Relaxed structures: R-3m Sb(01-15) on Pnma SrCaSi(001)

5 cells of Sb(01-15) on 4 of SrCaSi(001), with [31-4-1] along [010]; the film is strained by +1.1% and −0.8% in the plane and −0.1% along its normal. The learned potential PET-MAD placed the film on the substrate, for up to three pairs of terminations. DFT then relaxed up to 6 Å on each side of the interface, with the rest of the substrate held and the rest of the film rigid, and the same atoms of each slab alone.

The interface (Ca40Sb60Si40Sr40), relaxed in r2SCAN+rVV10:
180
Lattice="-9.8219 0 0 -4.911 -16.1323 0 0 0 48" pbc="T T F"
Sr -11.049 -12.4 7.442
Sr -6.138 -12.4 7.442
Sr -11.049 -4.334 7.442
Sr -6.138 -4.334 7.442
Si -13.506 -14.158 8.256
Si -8.595 -14.158 8.256
Ca -8.601 -9.053 8.269
Ca -3.69 -9.053 8.269
Si -8.595 -6.092 8.256
Si -3.684 -6.092 8.256
Ca -8.601 -0.986 8.269
Ca -3.69 -0.986 8.269
Ca -11.05 -15.001 9.719
Ca -6.139 -15.001 9.719
Ca -11.05 -6.934 9.719
Ca -6.139 -6.934 9.719
Si -11.055 -9.988 9.873
Si -6.144 -9.988 9.873
Si -6.144 -1.922 9.873
Si -1.233 -1.922 9.873
Sr -13.506 -12.197 10.653
Sr -8.595 -12.197 10.653
Sr -8.595 -4.131 10.653
Sr -3.684 -4.131 10.653
Sr -8.592 -8.187 11.934
Sr -3.681 -8.187 11.934
Sr -8.592 -0.121 11.934
Sr -3.681 -0.121 11.934
Si -11.05 -13.979 12.607
Si -6.139 -13.979 12.607
Si -11.05 -5.913 12.607
Si -6.139 -5.913 12.607
Ca -11.05 -10.907 12.899
Ca -6.139 -10.907 12.899
Ca -6.139 -2.841 12.899
Ca -1.228 -2.841 12.899
Ca -13.505 -13.291 14.248
Ca -8.594 -13.291 14.248
Ca -8.594 -5.225 14.248
Ca -3.683 -5.225 14.248
Si -8.594 -10.219 14.539
Si -3.683 -10.219 14.539
Si -8.594 -2.153 14.539
Si -3.683 -2.153 14.539
Sr -11.05 -15.959 15.206
Sr -6.139 -15.959 15.206
Sr -11.05 -7.893 15.206
Sr -6.139 -7.893 15.206
Sr -11.05 -11.926 16.493
Sr -6.139 -11.926 16.493
Sr -6.139 -3.86 16.493
Sr -1.228 -3.86 16.493
Si -13.505 -14.252 17.16
Si -8.594 -14.252 17.16
Si -8.594 -6.186 17.16
Si -3.683 -6.186 17.16
Ca -8.594 -9.258 17.451
Ca -3.683 -9.258 17.451
Ca -8.594 -1.192 17.451
Ca -3.683 -1.192 17.451
Ca -11.05 -14.94 18.8
Ca -6.139 -14.94 18.8
Ca -11.05 -6.874 18.8
Ca -6.139 -6.874 18.8
Si -11.05 -9.946 19.092
Si -6.139 -9.946 19.092
Si -6.139 -1.88 19.092
Si -1.228 -1.88 19.092
Sr -13.505 -12.272 19.759
Sr -8.594 -12.272 19.759
Sr -8.594 -4.206 19.759
Sr -3.683 -4.206 19.759
Sr -8.594 -8.239 21.045
Sr -3.683 -8.239 21.045
Sr -8.594 -0.173 21.045
Sr -3.683 -0.173 21.045
Si -11.05 -13.979 21.713
Si -6.139 -13.979 21.713
Si -11.05 -5.913 21.713
Si -6.139 -5.913 21.713
Ca -11.05 -10.907 22.004
Ca -6.139 -10.907 22.004
Ca -6.139 -2.841 22.004
Ca -1.228 -2.841 22.004
Ca -13.505 -13.291 23.353
Ca -8.594 -13.291 23.353
Ca -8.594 -5.225 23.353
Ca -3.683 -5.225 23.353
Si -8.594 -10.219 23.645
Si -3.683 -10.219 23.645
Si -8.594 -2.153 23.645
Si -3.683 -2.153 23.645
Sr -6.13 -15.966 24.287
Sr -11.05 -7.911 24.311
Sr -6.13 -7.867 24.33
Sr -11.052 -15.967 24.37
Sr -10.997 -3.968 25.507
Sr -6.188 -4.038 25.535
Sr -11.077 -12.05 25.559
Sr -6.111 -12.025 25.592
Si -3.702 -6.24 26.247
Si -13.493 -14.2 26.297
Si -8.635 -14.248 26.256
Si -8.578 -6.225 26.283
Ca -8.54 -9.22 26.544
Ca -8.604 -1.129 26.498
Ca -3.65 -1.055 26.497
Ca -3.712 -9.206 26.587
Si -6.113 -1.99 27.73
Si -1.217 -2.031 27.923
Ca -6.126 -14.952 27.971
Si -11.013 -10.105 27.992
Ca -11.039 -7.051 27.988
Si -6.13 -10.083 28.072
Ca -11.19 -15.079 28.165
Ca -6.131 -6.952 28.295
Sr -3.628 -3.949 28.576
Sr -8.762 -12.308 28.719
Sr -8.836 -4.108 28.879
Sr -3.634 -11.842 29.139
Sb -9.727 -0.865 29.865
Sb -6.772 -1.47 30.182
Sb -9.876 -9.611 30.286
Sb -6.746 -10.262 30.594
Sb -6.09 -4.2 30.621
Sb -6.415 -13.247 30.732
Sb -2.845 -6.728 30.748
Sb -9.773 -6.838 31.035
Sb -10.56 -13.583 31.492
Sb -13.46 -14.069 31.557
Sb -2.653 -4.028 31.643
Sb -3.117 -0.73 32.221
Sb -3.724 -10.61 32.331
Sb -6.54 -7.314 32.43
Sb -9.651 -3.971 32.417
Sb -10.714 -10.992 32.751
Sb -10.124 -1.128 32.763
Sb -8.001 -14.063 32.946
Sb -3.749 -7.845 33.269
Sb -6.609 -4.608 33.34
Sb -4.631 -14.201 34.246
Sb -7.624 -11.059 34.245
Sb -10.519 -7.775 34.282
Sb -3.697 -4.483 34.286
Sb -6.781 -1.252 34.327
Sb -4.818 -11.389 34.922
Sb -7.694 -8.284 34.938
Sb -3.959 -1.609 34.862
Sb -10.567 -5.024 35.017
Sb -11.755 -14.704 35.129
Sb -8.61 -14.715 36.318
Sb -11.556 -11.489 36.318
Sb -4.681 -8.262 36.318
Sb -7.627 -5.036 36.318
Sb -0.752 -1.809 36.318
Sb -5.825 -15.142 37.093
Sb -8.772 -11.916 37.093
Sb -11.718 -8.689 37.093
Sb -4.843 -5.463 37.093
Sb -7.789 -2.236 37.093
Sb -12.409 -15.195 38.115
Sb -5.533 -11.968 38.115
Sb -8.48 -8.742 38.115
Sb -11.426 -5.515 38.115
Sb -4.551 -2.289 38.115
Sb -9.632 -15.63 38.853
Sb -12.578 -12.403 38.853
Sb -5.703 -9.177 38.853
Sb -8.649 -5.95 38.853
Sb -1.774 -2.724 38.853
Sb -6.335 -15.619 39.953
Sb -9.282 -12.392 39.953
Sb -12.228 -9.166 39.953
Sb -5.353 -5.939 39.953
Sb -8.3 -2.713 39.953
Sb -13.379 -16.043 40.666
Sb -6.503 -12.816 40.666
Sb -9.45 -9.59 40.666
Sb -2.575 -6.363 40.666
Sb -5.521 -3.137 40.666

The strained slab of R-3m Sb(01-15) alone (Sb60), relaxed in r2SCAN+rVV10:
60
Lattice="-9.8219 0 0 -4.911 -16.1323 0 0 0 24" pbc="T T F"
Sb -6.86 -13.288 6.939
Sb -9.808 -10.062 6.938
Sb -2.933 -6.836 6.938
Sb -5.879 -3.611 6.937
Sb -8.824 -0.384 6.938
Sb -13.902 -13.714 7.655
Sb -7.028 -10.486 7.655
Sb -9.975 -7.259 7.655
Sb -3.099 -4.033 7.655
Sb -6.045 -0.808 7.655
Sb -10.59 -13.662 8.714
Sb -3.715 -10.435 8.713
Sb -6.662 -7.208 8.713
Sb -9.609 -3.982 8.713
Sb -2.733 -0.756 8.714
Sb -7.833 -14.127 9.501
Sb -10.78 -10.901 9.501
Sb -3.905 -7.674 9.501
Sb -6.852 -4.447 9.5
Sb -9.798 -1.221 9.501
Sb -4.627 -14.159 10.486
Sb -7.573 -10.933 10.486
Sb -10.52 -7.707 10.486
Sb -3.645 -4.48 10.486
Sb -6.591 -1.253 10.486
Sb -11.649 -14.572 11.217
Sb -4.774 -11.345 11.217
Sb -7.72 -8.119 11.216
Sb -10.667 -4.892 11.216
Sb -3.792 -1.666 11.216
Sb -8.562 -14.728 12.707
Sb -11.509 -11.502 12.707
Sb -4.633 -8.275 12.707
Sb -7.58 -5.049 12.707
Sb -0.704 -1.822 12.707
Sb -5.778 -15.155 13.482
Sb -8.724 -11.929 13.482
Sb -11.671 -8.702 13.482
Sb -4.795 -5.476 13.482
Sb -7.742 -2.249 13.482
Sb -12.361 -15.208 14.504
Sb -5.486 -11.982 14.504
Sb -8.432 -8.755 14.504
Sb -11.379 -5.529 14.504
Sb -4.503 -2.302 14.504
Sb -9.584 -15.643 15.242
Sb -12.531 -12.416 15.242
Sb -5.655 -9.19 15.242
Sb -8.602 -5.963 15.242
Sb -1.727 -2.737 15.242
Sb -6.288 -15.632 16.342
Sb -9.234 -12.405 16.342
Sb -12.181 -9.179 16.342
Sb -5.305 -5.952 16.342
Sb -8.252 -2.726 16.342
Sb -13.331 -16.056 17.055
Sb -6.456 -12.829 17.055
Sb -9.402 -9.603 17.055
Sb -2.527 -6.376 17.055
Sb -5.474 -3.15 17.055
